Relaxed point defects in LaCu4AsP2 (P4/nmm)

Each is one defect in a periodic cell, named by the atoms that it adds and removes. Nearby atoms may have rearranged, and its site needn't be the most stable one. Unless it was free, the lattice is the bulk crystal's, which may come from another functional.

One Cu vacancy (As8Cu31La8P16), relaxed in r2SCAN:
63
Lattice="-5.8794 -5.8794 7.3774 -5.8794 5.8794 7.3774 -23.5174 0 14.7548" pbc="T T T"
Cu -2.78 -0.158 2.351
Cu -5.708 0.152 5.04
P -7.35 1.463 6.235
La -7.334 -1.476 7.192
La -10.33 1.428 7.522
P -7.342 -4.413 8.529
P -10.278 -1.491 8.541
P -7.358 1.467 8.525
Cu -11.937 -2.793 9.716
Cu -8.652 -2.787 9.733
Cu -14.552 -0.179 9.716
Cu -11.927 -0.169 9.723
Cu -8.668 -0.149 9.721
Cu -11.908 3.091 9.721
Cu -8.674 3.084 9.742
As -10.281 -4.408 10.812
As -10.311 1.447 10.798
As -13.252 -1.494 11.328
As -13.22 4.415 11.334
Cu -14.883 -3.124 12.424
Cu -11.606 -3.093 12.409
Cu -11.62 0.139 12.41
Cu -17.486 0.172 12.418
Cu -14.851 0.153 12.409
Cu -14.844 2.79 12.425
Cu -11.596 2.787 12.412
P -16.175 -1.47 13.612
P -19.098 1.49 13.604
P -13.223 1.467 13.61
P -16.155 4.411 13.639
La -19.114 -1.454 14.569
La -13.24 -1.481 14.562
La -22.046 1.471 14.957
La -16.158 1.471 14.961
P -19.129 -4.399 15.918
P -22.051 -1.463 15.907
P -16.171 -1.479 15.903
P -19.111 1.474 15.898
Cu -23.675 -2.78 17.106
Cu -20.425 -2.773 17.11
Cu -23.673 -0.156 17.103
Cu -20.438 -0.127 17.131
Cu -17.789 -0.149 17.104
Cu -20.498 3.02 17.144
Cu -23.644 3.08 17.131
As -22.046 -4.401 18.189
As -22.105 1.412 18.255
As -24.984 -1.467 18.708
As -24.982 4.418 18.712
Cu -26.615 -3.098 19.759
Cu -23.345 -3.037 19.78
Cu -20.746 0.121 19.802
Cu -26.554 0.172 19.78
Cu -26.606 2.794 19.803
Cu -23.397 2.772 19.802
P -27.906 -1.46 20.981
P -24.985 1.483 21.016
P -27.929 4.415 20.988
La -24.958 -1.44 21.895
La -27.926 1.48 22.338
P -27.923 -1.473 23.276
Cu -29.546 -0.151 24.482
Cu -32.49 0.162 27.166
